Relaxed structures: Pnma InSbS3(001) on P212121 BaGeO3(001)

3 cells of InSbS3(001) on 4 of BaGeO3(001), with [100] along [100]; the film is strained by −0.7% and −1.4% in the plane and +1.2% along its normal. The learned potential PET-MAD placed the film on the substrate, for up to three pairs of terminations. DFT then relaxed up to 6 Å on each side of the interface, with the rest of the substrate held and the rest of the film rigid, and the same atoms of each slab alone.

The interface (24 Ba, 24 Ge, 18 In, 72 O, 54 S and 18 Sb atoms), relaxed in r2SCAN+rVV10:
210
Lattice="9.1875 0 0 0 11.4001 0 0 0 51.2" pbc="T T F"
O 1.079 5.239 6.543
O 5.672 5.239 6.543
O 1.079 10.939 6.543
O 5.672 10.939 6.543
Ba 3.303 1.008 6.946
Ba 7.897 1.008 6.946
Ba 3.303 6.708 6.946
Ba 7.897 6.708 6.946
O 1.075 2.298 7.474
O 5.668 2.298 7.474
O 1.075 7.998 7.474
O 5.668 7.998 7.474
Ge 0.784 3.985 7.657
Ge 5.378 3.985 7.657
Ge 0.784 9.685 7.657
Ge 5.378 9.685 7.657
O 3.581 4.011 7.996
O 8.175 4.011 7.996
O 3.581 9.711 7.996
O 8.175 9.711 7.996
O 1.282 4.425 9.358
O 5.875 4.425 9.358
O 1.282 10.125 9.358
O 5.875 10.125 9.358
Ge 3.059 4.561 9.626
Ge 7.653 4.561 9.626
Ge 3.059 10.261 9.626
Ge 7.653 10.261 9.626
O 3.354 0.567 9.71
O 7.947 0.567 9.71
O 3.354 6.267 9.71
O 7.947 6.267 9.71
Ba 0.997 1.797 10.43
Ba 5.591 1.797 10.43
Ba 0.997 7.497 10.43
Ba 5.591 7.497 10.43
O 3.405 3.496 10.93
O 7.999 3.496 10.93
O 3.405 9.196 10.93
O 7.999 9.196 10.93
O 1.17 0.644 12.804
O 5.763 0.644 12.804
O 1.17 6.344 12.804
O 5.763 6.344 12.804
Ba 3.554 4.665 13.281
Ba 8.148 4.665 13.281
Ba 3.554 10.365 13.281
Ba 8.148 10.365 13.281
O 1.196 3.449 13.935
O 5.79 3.449 13.935
O 1.196 9.149 13.935
O 5.79 9.149 13.935
Ge 1.488 1.754 14.084
Ge 6.081 1.754 14.084
Ge 1.488 7.454 14.084
Ge 6.081 7.454 14.084
O 3.272 1.648 14.401
O 7.866 1.648 14.401
O 3.272 7.348 14.401
O 7.866 7.348 14.401
O 0.975 1.202 15.726
O 5.569 1.202 15.726
O 0.975 6.902 15.726
O 5.569 6.902 15.726
Ge 3.784 1.097 16.043
Ge 8.378 1.097 16.043
Ge 3.784 6.797 16.043
Ge 8.378 6.797 16.043
O 3.493 5.101 16.192
O 8.086 5.101 16.192
O 3.493 10.802 16.192
O 8.086 10.802 16.192
Ba 1.257 3.885 16.846
Ba 5.851 3.885 16.846
Ba 1.257 9.585 16.846
Ba 5.851 9.585 16.846
O 3.466 2.206 17.323
O 8.06 2.206 17.323
O 3.466 7.906 17.323
O 8.06 7.906 17.323
O 1.142 5.022 19.195
O 5.628 5.092 19.174
O 5.574 10.828 19.189
O 1.259 10.65 19.297
Ba 7.95 6.681 19.618
Ba 3.287 1.034 19.691
Ba 7.916 1.056 19.717
Ba 3.257 6.745 19.68
O 5.728 8.018 20.17
O 5.641 2.303 20.328
O 1.073 2.233 20.384
O 1.026 7.877 20.45
Ge 5.367 9.683 20.448
Ge 0.791 3.93 20.483
Ge 5.314 3.996 20.458
Ge 0.817 9.584 20.578
O 8.182 4.044 20.686
O 3.555 4.12 20.827
O 8.236 9.85 20.767
O 3.625 9.58 20.963
O 1.246 4.492 22.13
O 5.897 4.559 22.064
O 5.903 10.246 22.062
O 1.355 9.991 22.276
Ge 7.7 4.527 22.368
Ge 3.026 4.579 22.513
O 8.005 6.219 22.484
Ge 3.114 10.27 22.54
Ge 7.682 10.262 22.456
O 8.015 0.541 22.624
O 3.333 0.562 22.609
O 3.303 6.274 22.708
Ba 5.697 7.391 22.821
Ba 5.644 1.85 23.065
Ba 0.954 1.861 23.415
Ba 0.841 7.421 23.407
O 7.985 3.313 23.515
O 7.927 8.947 23.504
O 3.307 3.352 23.666
O 3.553 9.256 23.923
S 5.64 11.373 25.606
S 5.629 3.838 25.729
S 5.599 7.603 25.816
Sb 4.008 9.533 25.991
S 8.794 1.786 26.743
Sb 4.106 1.966 26.694
Sb 4.072 5.689 26.711
S 8.77 5.841 26.755
S 8.737 9.473 26.862
In 7.45 3.805 27.495
In 7.209 11.325 27.755
In 7.207 7.671 27.875
S 2.547 0.033 28.253
S 2.655 3.779 28.279
S 2.549 7.576 28.258
S 5.573 1.875 28.635
S 5.392 9.537 28.588
S 5.531 5.701 28.679
In 0.777 5.749 29.036
In 0.774 1.855 29.052
In 0.751 9.519 29.095
S 8.525 3.809 29.829
S 8.502 0.013 30.003
S 8.542 7.597 30.051
Sb 3.866 7.625 30.386
Sb 3.895 11.348 30.35
Sb 3.814 3.787 30.588
S 2.29 1.898 31.201
S 2.29 5.698 31.201
S 2.29 9.498 31.201
S 6.889 1.899 32.373
S 6.889 5.699 32.373
S 6.889 9.499 32.373
Sb 8.416 3.793 33.158
Sb 8.416 7.593 33.158
Sb 8.416 11.393 33.158
S 3.987 0.007 33.584
S 3.987 3.807 33.584
S 3.987 7.607 33.584
In 5.412 1.906 34.545
In 5.412 5.706 34.545
In 5.412 9.506 34.545
S 0.881 1.883 34.957
S 0.881 5.683 34.957
S 0.881 9.483 34.957
S 7.178 3.798 35.359
S 7.178 7.598 35.359
S 7.178 11.399 35.359
In 2.649 3.779 35.768
In 2.649 7.579 35.768
In 2.649 11.379 35.768
S 4.071 1.876 36.729
S 4.071 5.676 36.729
S 4.071 9.476 36.729
Sb 8.831 1.883 37.154
Sb 8.831 5.683 37.154
Sb 8.831 9.483 37.154
S 1.173 3.782 37.941
S 1.173 7.582 37.941
S 1.173 11.382 37.941
S 5.763 3.783 39.128
S 5.763 7.583 39.128
S 5.763 11.383 39.128
Sb 4.213 1.883 39.874
Sb 4.213 5.683 39.874
Sb 4.213 9.483 39.874
S 8.71 1.879 40.348
S 8.71 5.679 40.348
S 8.71 9.479 40.348
In 7.288 3.778 41.273
In 7.288 7.578 41.273
In 7.288 11.378 41.273
S 2.507 3.78 41.688
S 2.507 7.58 41.688
S 2.507 11.38 41.688
S 5.449 1.883 42.047
S 5.449 5.684 42.047
S 5.449 9.483 42.047
In 0.718 1.877 42.659
In 0.718 5.676 42.659
In 0.718 9.477 42.659
S 8.453 3.777 43.532
S 8.453 7.577 43.532
S 8.453 11.377 43.532
Sb 3.866 3.772 43.735
Sb 3.866 7.572 43.735
Sb 3.866 11.373 43.735
S 2.399 1.876 44.681
S 2.399 5.676 44.681
S 2.399 9.476 44.681

The strained slab of Pnma InSbS3(001) alone (18 In, 54 S and 18 Sb atoms), relaxed in r2SCAN+rVV10:
90
Lattice="9.1875 0 0 0 11.4001 0 0 0 33.6" pbc="T T F"
S 5.671 3.797 7.254
S 5.671 7.597 7.254
S 5.671 11.397 7.254
Sb 4.219 1.897 8.209
Sb 4.219 5.698 8.209
Sb 4.219 9.498 8.209
S 8.809 1.897 8.416
S 8.809 5.697 8.416
S 8.809 9.497 8.416
In 7.35 3.797 9.286
In 7.35 7.597 9.286
In 7.35 11.397 9.286
S 2.616 3.797 9.908
S 2.616 7.597 9.908
S 2.616 11.397 9.908
S 5.571 1.897 10.252
S 5.571 5.697 10.252
S 5.571 9.497 10.252
In 0.785 1.897 10.679
In 0.784 5.697 10.679
In 0.784 9.497 10.679
S 8.544 3.797 11.596
S 8.544 7.597 11.596
S 8.544 11.397 11.596
Sb 3.844 3.798 12.095
Sb 3.844 7.598 12.095
Sb 3.844 11.398 12.095
S 2.301 1.898 12.838
S 2.301 5.698 12.838
S 2.301 9.498 12.838
S 6.9 1.9 14.01
S 6.9 5.7 14.01
S 6.9 9.5 14.01
Sb 8.427 3.793 14.795
Sb 8.427 7.593 14.795
Sb 8.427 11.393 14.795
S 3.998 0.007 15.221
S 3.998 3.807 15.221
S 3.998 7.607 15.221
In 5.422 1.907 16.183
In 5.422 5.707 16.183
In 5.422 9.507 16.183
S 0.891 1.884 16.594
S 0.891 5.684 16.594
S 0.891 9.484 16.594
S 7.189 3.799 16.997
S 7.189 7.599 16.997
S 7.189 11.399 16.997
In 2.659 3.779 17.406
In 2.659 7.579 17.406
In 2.659 11.379 17.406
S 4.082 1.876 18.367
S 4.082 5.676 18.367
S 4.082 9.476 18.367
Sb 8.841 1.883 18.792
Sb 8.841 5.683 18.792
Sb 8.841 9.483 18.792
S 1.184 3.782 19.578
S 1.184 7.582 19.578
S 1.184 11.382 19.578
S 5.773 3.784 20.765
S 5.773 7.584 20.765
S 5.773 11.384 20.765
Sb 4.223 1.883 21.511
Sb 4.223 5.683 21.511
Sb 4.223 9.483 21.511
S 8.72 1.879 21.985
S 8.72 5.679 21.985
S 8.72 9.479 21.985
In 7.299 3.779 22.91
In 7.299 7.579 22.91
In 7.299 11.379 22.91
S 2.518 3.781 23.325
S 2.518 7.581 23.325
S 2.518 11.381 23.325
S 5.46 1.884 23.685
S 5.46 5.684 23.685
S 5.46 9.484 23.685
In 0.729 1.877 24.297
In 0.729 5.677 24.297
In 0.729 9.477 24.297
S 8.464 3.777 25.169
S 8.464 7.578 25.169
S 8.464 11.378 25.169
Sb 3.877 3.773 25.373
Sb 3.877 7.573 25.373
Sb 3.877 11.373 25.373
S 2.41 1.876 26.319
S 2.41 5.676 26.319
S 2.41 9.476 26.319
